Relaxed structures from a DFT study of Gd on C's site in SiC (P63mc)

They can include metastable forms and reference structures, such as a clean host or a free molecule. Learned potentials proposed many of the starting structures, and made any amorphous part.

A periodic cell (C91GdSi92, charge +5), relaxed in r2SCAN:
184
Lattice="1.5389 7.9964 10.0772 10.7724 7.9964 0 -9.2335 10.6619 0" pbc="T T T"
Si -3.075 5.321 0.008
Si -0.003 5.328 0.009
Si 3.065 5.332 0.004
Si -4.616 7.984 0.009
Si -1.543 7.987 0.016
Si 1.526 7.992 0.008
Si -6.138 10.647 0.004
Si -3.079 10.647 0.012
Si 0.001 10.653 0.017
Si 3.071 10.665 0.011
Si 6.15 10.67 0.008
Si -4.623 13.321 0.008
Si 1.542 13.323 0.013
Si 4.618 13.332 0.014
Gd 0.835 18.252 1.302
C 1.604 2.685 1.887
C 0 5.308 1.9
C 3.084 5.339 1.897
C 7.644 7.948 1.885
C -4.631 7.992 1.894
C -1.545 7.984 1.903
C 1.523 7.993 1.9
C 4.559 8.017 1.878
C 9.285 10.532 1.886
C -3.066 10.649 1.895
C 6.167 10.649 1.895
C -6.101 10.688 1.892
C 0.006 10.658 1.903
C 3.071 10.675 1.901
C -4.595 13.329 1.894
C -1.548 13.271 1.875
C 4.603 13.348 1.897
C 7.701 13.293 1.892
C 1.528 13.354 1.897
C -3.098 15.98 1.879
C -0.069 15.979 1.89
C 2.993 16.098 1.89
Si -1.527 4.416 2.528
Si 1.556 4.462 2.528
Si -3.081 7.09 2.523
Si -0.009 7.101 2.524
Si 3.039 7.108 2.522
Si 6.011 7.098 2.486
Si -4.577 9.762 2.536
Si -1.532 9.765 2.524
Si 1.537 9.77 2.524
Si 4.606 9.795 2.519
Si -3.085 12.407 2.53
Si 0.009 12.426 2.526
Si 6.152 12.44 2.531
Si -6.105 12.455 2.544
Si 3.07 12.454 2.525
Si -1.618 14.982 2.497
Si -4.637 15.088 2.533
Si 4.61 15.123 2.539
Si 7.683 9.752 2.559
Si 1.512 15.109 2.564
Si 3.249 17.831 2.664
Si 1.685 20.544 2.66
Si -0.872 17.269 3.001
C 1.545 4.436 4.419
C 0 7.1 4.437
C 3.081 7.106 4.433
C -4.612 9.773 4.425
C -1.541 9.769 4.416
C 1.54 9.768 4.436
C 4.621 9.776 4.408
C 7.696 9.765 4.439
C -6.144 12.439 4.434
C -3.073 12.441 4.42
C 0.001 12.443 4.414
C 3.072 12.45 4.412
C 6.146 12.437 4.418
C 9.225 12.42 4.41
C -4.613 15.098 4.419
C -1.535 15.136 4.401
C 1.534 15.111 4.442
C 4.602 15.112 4.42
C 7.682 15.092 4.41
C -3.041 17.75 4.388
C -0.024 17.754 4.498
C 3.104 17.775 4.49
C 1.558 20.451 4.488
Si -0.009 5.311 5.013
Si -1.562 7.99 5.01
Si 1.536 7.997 5.017
Si 4.622 8.011 5.01
Si -3.074 10.659 5.048
Si -0.009 10.666 5.019
Si 3.081 10.681 5.014
Si 6.146 10.673 5.049
Si -1.534 13.305 5.047
Si 4.61 13.329 5.042
Si 7.681 13.321 5.033
Si -6.148 15.98 5.029
Si 6.15 15.991 5.043
Si 9.226 10.667 5.069
Si -4.606 13.322 5.06
Si 1.538 13.317 5.054
Si 0.025 15.945 5.14
Si -3.095 15.977 5.062
Si 3.083 15.982 5.079
Si -1.562 18.701 5.133
Si 1.56 18.664 5.068
Si 4.651 18.671 5.091
Si 3.113 21.333 5.085
C -3.083 10.663 6.936
C -0.011 10.685 6.91
C 3.09 10.699 6.899
C 6.154 10.66 6.934
C -4.612 13.321 6.944
C -1.541 13.337 6.931
C 1.535 13.325 6.939
C 4.611 13.336 6.928
C 7.679 13.316 6.921
C 10.74 13.291 6.901
C -6.139 15.969 6.915
C -3.079 15.991 6.936
C 3.069 15.989 6.949
C 6.136 15.991 6.93
C 9.188 15.976 6.901
C -4.57 18.645 6.891
C 1.533 18.648 6.94
C -0.011 21.307 6.942
C 1.543 7.995 7.037
C -0.005 15.98 6.98
C -1.541 18.651 6.974
C 4.621 18.661 6.959
C 3.086 21.319 6.956
Si -0.141 8.947 7.465
Si 3.231 8.972 7.464
Si 9.203 14.197 7.52
Si -7.709 16.728 7.47
Si 7.652 16.887 7.544
Si 7.688 11.544 7.562
Si -1.557 11.561 7.56
Si 1.539 11.558 7.555
Si 4.632 11.576 7.561
Si -3.08 14.211 7.573
Si -0.001 14.201 7.588
Si 3.074 14.214 7.574
Si 6.143 14.217 7.553
Si -4.61 16.874 7.558
Si -1.546 16.868 7.593
Si 1.541 16.875 7.591
Si 4.603 16.881 7.573
Si 0.006 19.535 7.584
Si 3.079 19.538 7.583
Si 6.155 19.546 7.585
Si -3.058 19.557 7.581
Si 1.527 22.174 7.554
Si 4.629 22.189 7.579
Si 1.588 8.022 8.946
C 3.113 8.897 9.399
C 9.196 14.193 9.423
C 7.658 16.887 9.448
C 10.739 16.856 9.397
C 3.042 24.859 9.401
C -1.531 11.532 9.46
C 1.541 11.535 9.452
C 4.616 11.548 9.457
C -3.076 14.209 9.462
C -0.002 14.204 9.471
C 3.069 14.209 9.465
C 6.14 14.214 9.452
C -4.625 16.883 9.451
C -1.548 16.871 9.472
C 1.531 16.877 9.474
C 4.598 16.886 9.462
C -3.083 19.543 9.465
C -0.004 19.528 9.465
C 3.072 19.55 9.471
C 6.154 19.552 9.475
C -1.547 22.198 9.455
C 1.526 22.182 9.451
C 4.611 22.227 9.472
Si 9.129 15.952 10.006
Si 1.453 23.921 10.011
Si 0.014 10.659 10.061
Si 3.081 10.676 10.073
Si 7.651 13.303 10.054
Si 6.112 15.99 10.062
Si -0.02 21.289 10.066
Si 4.625 23.998 10.069

A periodic cell (C91GdSi92, charge +4, atomic moments summing to 0.6 μB), relaxed in r2SCAN:
184
Lattice="1.5389 7.9964 10.0772 10.7724 7.9964 0 -9.2335 10.6619 0" pbc="T T T"
Si -3.073 5.322 0.007
Si 0.001 5.33 0.007
Si 3.071 5.336 0.003
Si -4.612 7.988 0.008
Si -1.539 7.99 0.014
Si 1.532 7.995 0.008
Si -6.138 10.65 0.002
Si -3.075 10.653 0.013
Si 0.003 10.657 0.016
Si 3.077 10.665 0.012
Si 6.153 10.669 0.008
Si -4.617 13.324 0.008
Si -1.555 13.303 0.001
Si 1.544 13.325 0.012
Si 4.622 13.334 0.013
Gd 0.871 18.273 1.251
C 1.606 2.687 1.885
C 0.004 5.313 1.897
C 3.084 5.341 1.895
C -4.624 7.995 1.893
C -1.54 7.987 1.901
C 1.531 7.996 1.898
C 4.583 8.008 1.886
C 7.658 7.974 1.859
C 9.294 10.544 1.881
C -6.099 10.689 1.892
C -3.062 10.655 1.895
C 0.01 10.664 1.902
C 3.08 10.674 1.9
C 6.171 10.654 1.894
C -4.594 13.33 1.893
C -1.545 13.296 1.884
C 7.705 13.295 1.89
C 1.535 13.354 1.895
C 4.608 13.351 1.896
C -3.105 15.976 1.872
C -0.038 15.976 1.865
C 3.009 16.098 1.887
Si -1.522 4.417 2.522
Si 1.56 4.464 2.524
Si -3.076 7.092 2.519
Si -0.002 7.104 2.521
Si 3.056 7.112 2.522
Si 6.062 7.087 2.507
Si -4.573 9.767 2.534
Si -1.529 9.769 2.521
Si 1.542 9.774 2.521
Si 4.614 9.784 2.52
Si 7.693 9.755 2.548
Si -3.074 12.42 2.531
Si 0.004 12.438 2.525
Si 6.154 12.44 2.528
Si -6.101 12.457 2.542
Si 3.074 12.455 2.522
Si -1.602 15.031 2.518
Si -4.628 15.093 2.523
Si 4.614 15.127 2.534
Si 1.521 15.115 2.554
Si 3.25 17.833 2.666
Si 1.688 20.543 2.66
Si -0.765 17.331 2.942
C 1.546 4.435 4.415
C 0 7.101 4.432
C 3.076 7.107 4.432
C -4.611 9.773 4.424
C -1.539 9.77 4.413
C 1.541 9.771 4.432
C 4.62 9.776 4.41
C 7.698 9.76 4.432
C -6.143 12.439 4.433
C -3.074 12.436 4.422
C 0 12.445 4.414
C 6.148 12.437 4.416
C 9.225 12.418 4.405
C 3.073 12.451 4.409
C -4.61 15.098 4.413
C -1.538 15.099 4.423
C 1.531 15.115 4.437
C 4.603 15.113 4.417
C 7.682 15.093 4.406
C -3.074 17.765 4.41
C -0.022 17.755 4.525
C 3.105 17.776 4.492
C 1.561 20.45 4.488
Si -0.009 5.31 5.007
Si -1.561 7.99 5.004
Si 1.538 7.998 5.012
Si 4.621 8.005 5.017
Si -3.073 10.662 5.044
Si -0.007 10.672 5.014
Si 3.084 10.681 5.01
Si 6.15 10.668 5.043
Si 1.537 13.322 5.047
Si 4.611 13.33 5.038
Si 7.683 13.321 5.03
Si -6.143 15.98 5.02
Si 6.15 15.992 5.039
Si 9.225 10.662 5.064
Si -4.603 13.325 5.054
Si -1.538 13.31 5.054
Si 0.004 15.944 5.133
Si -3.085 15.982 5.053
Si 3.079 15.982 5.076
Si -1.573 18.683 5.126
Si 1.554 18.661 5.075
Si 4.651 18.671 5.09
Si 3.114 21.333 5.083
C -3.08 10.662 6.934
C -0.008 10.689 6.903
C 3.092 10.704 6.896
C 6.157 10.661 6.931
C -4.608 13.322 6.941
C -1.539 13.33 6.94
C 1.538 13.328 6.935
C 4.614 13.338 6.926
C 7.683 13.317 6.918
C 10.743 13.291 6.893
C -6.132 15.968 6.907
C -3.076 15.991 6.935
C 3.071 15.991 6.947
C 6.139 15.992 6.925
C 9.19 15.977 6.892
C -4.575 18.65 6.9
C 1.537 18.651 6.948
C -0.009 21.308 6.938
C 1.545 7.997 7.022
C -0.003 15.978 6.981
C -1.541 18.655 6.976
C 4.624 18.661 6.958
C 3.089 21.319 6.954
Si -0.137 8.95 7.454
Si 3.232 8.977 7.463
Si 1.542 11.561 7.55
Si 9.208 14.199 7.519
Si -7.702 16.728 7.459
Si 7.656 16.887 7.542
Si 7.692 11.546 7.561
Si -1.554 11.561 7.561
Si 4.636 11.579 7.558
Si -3.076 14.213 7.572
Si 0 14.202 7.588
Si 3.076 14.216 7.571
Si 6.147 14.219 7.553
Si -4.606 16.876 7.555
Si -1.543 16.871 7.59
Si 1.541 16.876 7.59
Si 4.607 16.88 7.573
Si 0.005 19.537 7.585
Si 3.081 19.539 7.584
Si 6.159 19.547 7.582
Si -3.058 19.558 7.581
Si 1.529 22.175 7.552
Si 4.633 22.191 7.575
Si 1.589 8.022 8.933
C 3.112 8.899 9.397
C 1.545 11.539 9.447
C 6.145 14.216 9.448
C 9.204 14.197 9.419
C -4.62 16.885 9.45
C 7.663 16.889 9.443
C 10.74 16.867 9.365
C 1.531 22.184 9.447
C 3.054 24.853 9.37
C -1.528 11.533 9.46
C 4.619 11.551 9.455
C -3.073 14.212 9.463
C 0.001 14.204 9.472
C 3.072 14.211 9.463
C -1.544 16.875 9.472
C 1.535 16.879 9.474
C 4.606 16.886 9.463
C -3.081 19.546 9.466
C -0.001 19.535 9.467
C 3.078 19.55 9.472
C 6.159 19.554 9.473
C -1.543 22.201 9.452
C 4.615 22.227 9.469
Si 9.143 15.963 10.002
Si 1.469 23.927 10.008
Si 0.018 10.66 10.055
Si 3.084 10.678 10.071
Si 7.657 13.306 10.063
Si 6.123 15.989 10.074
Si 4.629 24.001 10.062

A periodic cell (C47GdSi48, charge -1), relaxed in r2SCAN:
96
Lattice="0 0 10.0772 9.2335 5.3309 0 0 10.6619 0" pbc="T T T"
Si 3.112 5.318 0.008
Si 4.647 7.986 -0.001
Si 6.192 10.65 0.01
C 1.647 2.671 1.839
C 0.054 5.392 1.843
C 7.741 13.243 1.837
C 4.598 13.267 1.846
C 3.126 5.309 1.887
C 6.155 5.356 1.859
C 1.626 7.912 1.865
C 4.646 7.986 1.883
C 7.679 7.999 1.859
C 3.205 10.639 1.869
C 6.202 10.634 1.887
Si 1.72 9.677 2.442
Si 4.635 4.369 2.531
Si 1.563 4.476 2.521
Gd 8.676 5.657 2.5
Si 0.05 7.122 2.491
Si 3.132 7.06 2.511
Si 6.153 7.117 2.521
Si 4.691 9.754 2.511
Si 7.775 9.805 2.528
Si 3.099 12.399 2.493
Si 6.144 12.405 2.519
Si 0.079 2.716 2.812
Si 6.927 14.581 2.81
C 4.607 4.441 4.432
C 1.587 4.473 4.432
C 0.022 7.115 4.4
C 3.109 7.108 4.407
C 6.186 7.1 4.423
C 1.56 9.772 4.397
C 4.64 9.755 4.408
C 7.699 9.794 4.431
C 3.092 12.429 4.401
C 6.16 12.396 4.433
C 0.024 1.836 4.478
C 7.662 15.065 4.474
Si 0.027 5.336 5.035
Si 1.566 7.997 5.019
Si 4.637 7.993 5.038
Si 3.102 10.653 5.02
Si 4.634 13.315 5.037
Si 1.597 2.697 5.075
Si 3.102 5.348 5.06
Si 6.133 5.325 5.081
Si 7.696 8.032 5.082
Si 6.159 10.645 5.06
Si 0.034 10.653 5.086
Si 7.704 13.277 5.074
C 1.576 2.672 6.937
C 0.028 5.329 6.924
C 3.109 5.334 6.937
C 6.162 5.323 6.938
C 1.572 7.987 6.904
C 4.645 7.989 6.926
C 7.712 8.009 6.937
C 6.175 10.648 6.938
C 0.021 10.658 6.932
C 3.112 10.651 6.905
C 4.64 13.317 6.925
C 7.714 13.305 6.938
Si 7.699 6.227 7.54
Si 0.032 8.858 7.543
Si 3.105 8.879 7.549
Si 1.587 11.549 7.542
Si 0.03 3.554 7.563
Si 3.115 3.559 7.565
Si 1.571 6.214 7.556
Si 4.636 6.22 7.576
Si 6.174 8.882 7.576
Si 4.646 11.54 7.557
Si 7.717 11.53 7.566
Si 6.178 14.204 7.563
C 3.114 3.553 9.44
C 1.581 6.204 9.435
C 7.695 6.23 9.38
C 0.04 8.84 9.404
C 3.111 8.876 9.442
C 4.66 11.536 9.437
C 7.723 11.533 9.441
C 1.606 11.55 9.404
C 0.035 3.547 9.454
C 4.643 6.215 9.456
C 6.181 8.877 9.456
C 6.186 14.205 9.454
Si 0.043 10.646 9.993
Si 1.581 2.646 10.06
Si 0.036 5.341 10.067
Si 6.194 5.327 10.058
Si 1.573 7.973 10.063
Si 7.725 7.979 10.057
Si 3.123 10.657 10.065
Si 4.632 13.305 10.068
Si 7.736 13.315 10.059

A periodic cell (C47GdSi48, charge -1), relaxed in r2SCAN:
96
Lattice="0 0 10.0772 9.2335 5.3309 0 0 10.6619 0" pbc="T T T"
Si 1.537 2.675 0.014
Si 4.595 2.656 0.023
Si 3.06 5.32 0.024
Si 4.632 7.987 0.007
Si 7.664 8.015 0.011
Si 6.139 10.668 0.028
Si 9.215 10.653 0.02
Si 7.68 13.342 0.017
Gd 0.278 9.756 1.815
C 1.535 2.673 1.892
C 3.039 5.274 1.897
C 5.979 5.343 1.861
C 1.627 7.805 1.893
C 4.693 7.947 1.855
C 7.688 7.989 1.887
C 9.206 10.632 1.899
C 3.074 10.661 1.857
C 6.156 10.652 1.901
C 4.597 13.282 1.903
C 7.681 13.308 1.927
Si 1.513 4.418 2.519
Si 4.535 4.393 2.517
Si 9.219 7.025 2.492
Si 6.178 7.085 2.504
Si 4.643 9.713 2.538
Si 7.673 9.744 2.519
Si 3.035 12.405 2.515
Si 6.139 12.422 2.544
Si 0.012 7.04 2.561
Si 3.176 7.027 2.55
Si 7.235 4.341 2.719
Si 2.439 9.233 2.906
C 1.52 4.439 4.414
C 4.584 4.415 4.416
C 6.158 7.081 4.413
C 9.219 7.134 4.437
C 1.544 9.736 4.447
C 4.653 9.77 4.45
C 7.687 9.769 4.414
C 3.058 12.42 4.418
C 6.142 12.418 4.439
C 9.22 12.43 4.45
C 7.62 4.403 4.534
C 3.093 7.057 4.459
Si 1.514 2.667 5.028
Si 9.205 5.348 4.992
Si 7.695 7.997 5.029
Si 4.6 13.309 5.046
Si 3.06 5.293 5.065
Si 6.096 5.313 5.079
Si 1.538 7.949 5.1
Si 4.628 7.98 5.052
Si 9.221 10.642 5.052
Si 3.101 10.659 5.073
Si 6.17 10.655 5.069
Si 7.663 13.299 5.098
C 1.533 2.684 6.907
C 4.604 2.657 6.938
C 3.056 5.314 6.946
C 6.103 5.323 6.937
C 9.221 5.333 6.903
C 4.614 7.992 6.941
C 7.675 8.016 6.907
C 3.09 10.65 6.931
C 9.217 10.655 6.941
C 1.53 7.981 6.966
C 6.157 10.668 6.955
C 7.689 13.316 6.975
Si 1.556 0.911 7.49
Si 7.638 6.243 7.487
Si 3.067 3.547 7.575
Si 6.139 3.549 7.575
Si 1.523 6.197 7.579
Si 4.583 6.218 7.576
Si 3.077 8.877 7.569
Si 6.149 8.892 7.572
Si 9.222 8.877 7.558
Si 4.618 11.55 7.58
Si 7.69 11.545 7.597
Si 9.228 14.225 7.58
C 1.593 0.951 9.339
C 7.565 6.296 9.338
C 3.074 3.558 9.462
C 6.138 3.555 9.47
C 1.518 6.197 9.459
C 4.576 6.22 9.453
C 0.003 8.92 9.468
C 3.082 8.878 9.458
C 6.145 8.911 9.454
C 9.22 8.88 9.455
C 4.606 11.551 9.465
C 7.689 11.56 9.486
Si 9.175 5.553 9.766
Si 6.111 5.339 10.069
Si 1.568 7.958 10.074
Si 3.054 10.66 10.068

A periodic cell (C47GdSi48, charge +1), relaxed in r2SCAN:
96
Lattice="0 0 10.0772 9.2335 5.3309 0 0 10.6619 0" pbc="T T T"
C 1.562 7.878 1.829
C 7.622 8.042 1.831
C 1.594 2.733 1.886
C 0.007 5.348 1.86
C 3.11 5.289 1.859
C 6.141 5.306 1.871
C 4.653 7.958 1.861
C 3.185 10.643 1.886
C 6.154 10.676 1.86
C 4.636 13.316 1.871
C 7.685 13.291 1.871
Gd 0.779 11.091 2.12
Si 4.635 4.415 2.506
Si 1.567 4.504 2.516
Si 3.136 7.01 2.486
Si 6.17 7.057 2.504
Si 4.704 9.734 2.518
Si 7.659 9.839 2.486
Si 6.16 12.433 2.506
Si 9.216 12.442 2.504
Si 7.686 15.075 2.535
Si 3.152 12.459 2.554
Si 9.169 7.972 2.779
Si 2.272 9.256 2.777
C -0.001 1.784 4.403
C 1.533 4.429 4.415
C 4.6 4.412 4.396
C 3.079 7.067 4.391
C 6.155 7.07 4.398
C 1.564 9.735 4.403
C 4.622 9.741 4.415
C 7.68 9.76 4.39
C 3.08 12.417 4.43
C 6.139 12.407 4.396
C 9.22 12.423 4.398
C 7.624 15.04 4.46
Si 3.083 5.295 5.04
Si 6.129 5.285 5.037
Si 4.621 7.958 5.031
Si 9.222 10.649 5.031
Si 6.146 10.651 5.04
Si 4.627 13.311 5.043
Si 7.661 13.293 5.038
Si 9.173 15.936 4.986
Si 1.561 2.655 5.075
Si 1.529 7.927 5.051
Si 7.649 7.988 5.052
Si 3.099 10.652 5.075
C 1.533 2.639 6.94
C 3.071 5.296 6.918
C 6.125 5.302 6.907
C 1.544 7.956 6.907
C 4.609 7.964 6.913
C 7.683 7.987 6.908
C 3.072 10.636 6.94
C 6.143 10.639 6.918
C 9.222 10.637 6.913
C 4.611 13.301 6.921
C 7.674 13.28 6.907
C 9.225 15.965 6.881
Si 1.534 6.179 7.544
Si 7.656 6.2 7.494
Si 3.076 8.851 7.545
Si 6.139 8.866 7.543
Si 9.224 8.865 7.545
Si 6.152 14.191 7.547
Si 9.218 14.158 7.494
Si 3.08 3.526 7.556
Si 4.606 6.19 7.551
Si 1.523 11.518 7.557
Si 4.615 11.531 7.556
Si 7.684 11.521 7.551
C 3.079 3.526 9.444
C 1.537 6.181 9.429
C 4.6 6.192 9.437
C 7.618 6.221 9.356
C 3.076 8.853 9.439
C 6.141 8.868 9.428
C 9.224 8.864 9.439
C 4.612 11.531 9.443
C 7.682 11.514 9.438
C 9.216 14.114 9.355
C 6.152 14.191 9.44
C 1.514 11.514 9.47
Si 9.085 15.884 9.877
Si 1.532 2.66 10.046
Si 1.531 7.959 10.027
Si 7.677 7.975 10.028
Si 3.09 10.625 10.046
Si 3.076 5.304 10.053
Si 6.135 5.307 10.064
Si 4.621 7.961 10.054
Si 6.149 10.639 10.054
Si 9.225 10.649 10.054
Si 4.617 13.305 10.063
Si 7.683 13.288 10.064

A periodic cell (C47GdSi48, charge +5), relaxed in HSE06:
96
Lattice="0 0 10.0772 9.2335 5.3309 0 0 10.6619 0" pbc="T T T"
Si 1.549 2.691 0.009
Si 0.013 5.336 0.013
Si 4.627 8.005 0.012
Si 3.105 10.659 0.009
Gd 8.542 4.934 1.33
C 1.611 2.71 1.902
C 4.646 2.682 1.893
C 6.122 5.29 1.905
C 0.002 5.352 1.898
C 3.021 5.405 1.874
C 7.771 7.866 1.901
C 4.636 7.988 1.898
C 1.465 8.129 1.902
C 6.19 10.573 1.874
C 3.152 10.703 1.902
C 7.642 13.318 1.905
Si 3.122 1.803 2.549
Si 1.538 4.488 2.533
Si 4.479 4.475 2.486
Si 3.07 7.172 2.533
Si 4.655 9.75 2.532
Si 7.747 9.732 2.533
Si 6.114 12.303 2.486
Si 6.16 7.089 2.563
Si 9.219 12.452 2.564
Si 0.168 1.882 2.678
Si 1.714 9.866 2.679
Si 6.827 3.941 3.023
C 3.104 1.792 4.432
C 4.672 4.443 4.383
C 1.571 4.464 4.415
C 0.025 7.12 4.441
C 3.102 7.131 4.412
C 6.179 7.123 4.441
C 4.651 9.79 4.414
C 7.727 9.782 4.412
C 6.183 12.486 4.383
C 0.041 1.809 4.518
C 7.696 4.443 4.522
C 1.587 9.793 4.518
Si 3.094 5.362 5.037
Si 6.191 10.659 5.037
Si 0.041 0.024 5.056
Si 1.597 2.712 5.071
Si 4.629 2.672 5.054
Si 0.031 5.332 5.054
Si 6.134 5.394 5.111
Si 1.575 7.99 5.06
Si 4.634 8.022 5.054
Si 7.707 8.031 5.06
Si 3.147 10.688 5.071
Si 7.738 13.276 5.111
C 1.578 2.721 6.934
C 4.634 2.675 6.93
C 0.02 5.332 6.937
C 3.097 5.345 6.922
C 1.575 7.985 6.933
C 4.628 8.012 6.936
C 7.703 8.032 6.933
C 3.146 10.668 6.934
C 6.178 10.671 6.922
C 6.125 5.335 6.953
C 7.683 13.298 6.953
C 0.018 0.01 7.051
Si 1.717 0.991 7.492
Si 7.581 6.3 7.499
Si 0.013 8.745 7.499
Si 0.022 3.57 7.575
Si 3.116 3.589 7.574
Si 6.15 3.55 7.558
Si 1.555 6.211 7.568
Si 4.592 6.251 7.569
Si 3.103 8.895 7.575
Si 6.157 8.902 7.568
Si 7.71 11.512 7.569
Si 4.667 11.565 7.574
Si 0.067 0.039 8.972
C 1.586 0.916 9.423
C 6.143 3.546 9.445
C 7.682 6.202 9.418
C 9.212 14.213 9.418
C 0.016 3.556 9.468
C 3.087 3.571 9.467
C 1.53 6.249 9.464
C 4.595 6.238 9.459
C 3.087 8.898 9.468
C 6.177 8.862 9.463
C 4.636 11.549 9.467
C 7.7 11.523 9.459
Si 6.07 5.305 10.024
Si 7.63 13.267 10.025
Si 4.605 2.658 10.073
Si 3.053 5.353 10.069
Si 1.556 8.025 10.076
Si 7.728 7.997 10.075
Si 6.162 10.629 10.069

A periodic cell (C47GdSi48, charge +4, net moment 1 μB), relaxed in HSE06:
96
Lattice="0 0 10.0772 9.2335 5.3309 0 0 10.6619 0" pbc="T T T"
Si 1.549 2.691 0.011
Si 4.605 2.659 0.007
Si 0.014 5.338 0.018
Si 3.06 5.35 0.008
Si 4.63 8.005 0.018
Si 6.163 10.636 0.007
Si 3.105 10.658 0.011
Gd 8.59 4.959 1.264
C 1.605 2.71 1.903
C 4.63 2.673 1.888
C 6.141 5.316 1.882
C 0.01 5.352 1.901
C 3.043 5.392 1.886
C 7.774 7.882 1.901
C 4.64 7.995 1.901
C 1.48 8.123 1.902
C 6.19 10.6 1.886
C 3.148 10.698 1.903
C 7.674 13.322 1.882
Si 3.12 1.803 2.542
Si 1.549 4.489 2.536
Si 4.53 4.458 2.514
Si 3.08 7.16 2.535
Si 7.742 9.747 2.535
Si 4.662 9.759 2.535
Si 6.125 12.356 2.514
Si 6.168 7.095 2.555
Si 9.228 12.456 2.556
Si 0.161 1.884 2.68
Si 1.714 9.858 2.681
Si 6.951 4.013 2.961
C 3.097 1.788 4.429
C 1.554 4.461 4.419
C 4.62 4.455 4.412
C 0.012 7.121 4.437
C 3.091 7.126 4.415
C 6.173 7.112 4.437
C 4.641 9.777 4.419
C 7.717 9.776 4.415
C 6.167 12.435 4.412
C 0.035 1.804 4.517
C 1.58 9.79 4.518
C 7.686 4.437 4.559
Si 4.63 2.673 5.05
Si 3.079 5.353 5.049
Si 6.176 10.652 5.048
Si 0.03 0.017 5.059
Si 1.591 2.709 5.067
Si 0.018 5.332 5.051
Si 6.111 5.369 5.104
Si 1.566 7.985 5.055
Si 4.627 8.011 5.051
Si 7.698 8.025 5.055
Si 3.142 10.685 5.067
Si 7.705 13.269 5.105
C 1.575 2.721 6.933
C 4.63 2.673 6.934
C 0.014 5.332 6.938
C 3.084 5.347 6.935
C 1.573 7.981 6.929
C 4.625 8.008 6.938
C 7.698 8.033 6.929
C 3.144 10.665 6.933
C 6.173 10.659 6.935
C 0.017 0.01 7.044
C 6.115 5.334 6.953
C 7.678 13.29 6.954
Si 1.72 0.992 7.489
Si 7.574 6.299 7.488
Si 0.009 8.74 7.489
Si 6.149 3.549 7.56
Si 0.018 3.569 7.573
Si 3.114 3.589 7.578
Si 1.55 6.209 7.575
Si 4.587 6.248 7.574
Si 3.1 8.892 7.573
Si 6.153 8.899 7.575
Si 7.704 11.509 7.574
Si 4.666 11.563 7.578
Si 0.068 0.039 8.951
C 1.588 0.917 9.418
C 6.146 3.548 9.447
C 7.684 6.214 9.391
C 9.224 14.209 9.39
C 0.017 3.559 9.466
C 3.086 3.571 9.469
C 1.533 6.247 9.471
C 4.597 6.239 9.463
C 3.09 8.897 9.466
C 6.177 8.866 9.47
C 4.636 11.549 9.469
C 7.702 11.523 9.463
Si 6.082 5.313 10.023
Si 7.642 13.272 10.023
Si 1.559 8.024 10.074
Si 7.728 8 10.074

A periodic cell (C47GdSi48, charge +3), relaxed in HSE06:
96
Lattice="0 0 10.0772 9.2335 5.3309 0 0 10.6619 0" pbc="T T T"
Si 1.54 2.684 0.017
Si 4.606 2.66 0.016
Si 0.009 5.337 0.023
Si 3.065 5.342 0.021
Si 4.627 8.001 0.022
Si 6.158 10.644 0.021
Si 3.094 10.654 0.017
Gd 8.733 15.703 1.095
C 1.598 2.705 1.911
C 4.638 2.678 1.897
C 6.162 5.315 1.901
C 0.019 5.35 1.905
C 3.068 5.378 1.898
C 7.773 7.89 1.896
C 4.643 8.003 1.904
C 1.486 8.119 1.898
C 6.189 10.628 1.898
C 3.139 10.694 1.911
C 7.684 13.339 1.901
Si 3.124 1.804 2.542
Si 1.558 4.484 2.539
Si 4.591 4.454 2.523
Si 3.084 7.155 2.53
Si 4.661 9.769 2.539
Si 7.739 9.754 2.53
Si 6.152 12.411 2.523
Si 6.173 7.092 2.552
Si 9.227 12.461 2.552
Si 0.152 1.846 2.684
Si 1.675 9.869 2.688
Si 7.389 14.926 2.904
C 3.087 1.782 4.432
C 4.602 4.444 4.417
C 1.542 4.456 4.424
C 3.083 7.117 4.413
C 6.165 7.098 4.439
C 4.63 9.769 4.424
C 7.706 9.773 4.413
C 6.15 12.425 4.417
C 9.229 12.451 4.439
C 0.021 1.793 4.522
C 1.563 9.784 4.524
C 7.639 4.411 4.671
Si 4.622 2.668 5.05
Si 3.074 5.342 5.047
Si 1.557 7.978 5.049
Si 7.688 8.021 5.048
Si 6.163 10.652 5.046
Si 0.004 0.002 5.076
Si 1.577 2.701 5.066
Si 0.006 5.331 5.051
Si 6.084 5.342 5.108
Si 4.62 8.001 5.051
Si 3.128 10.677 5.066
Si 7.669 13.259 5.108
C 1.567 2.715 6.934
C 4.622 2.668 6.939
C 0.005 5.328 6.941
C 3.078 5.34 6.939
C 1.573 7.968 6.918
C 4.617 8.002 6.941
C 7.688 8.039 6.917
C 3.135 10.662 6.934
C 6.164 10.657 6.939
C 0.01 0.006 7.031
C 6.092 5.332 6.956
C 7.663 13.271 6.956
Si 1.714 0.989 7.494
Si 7.547 6.307 7.471
Si 0.002 8.713 7.471
Si 6.144 3.546 7.567
Si 0.009 3.565 7.572
Si 3.107 3.584 7.582
Si 1.546 6.201 7.576
Si 4.58 6.242 7.589
Si 3.093 8.887 7.572
Si 6.143 8.899 7.576
Si 7.696 11.507 7.589
Si 4.658 11.56 7.582
Si 0.044 0.026 8.901
C 7.654 6.24 9.335
C 9.231 14.17 9.334
C 1.57 0.907 9.417
C 6.142 3.546 9.451
C 0.012 3.559 9.465
C 3.081 3.563 9.474
C 1.536 6.235 9.473
C 4.598 6.232 9.477
C 3.088 8.892 9.465
C 6.168 8.875 9.472
C 4.626 11.548 9.474
C 7.696 11.527 9.477
Si 6.1 5.312 10.045
Si 7.651 13.288 10.045
Si 1.554 8.014 10.065
Si 7.717 8.001 10.064
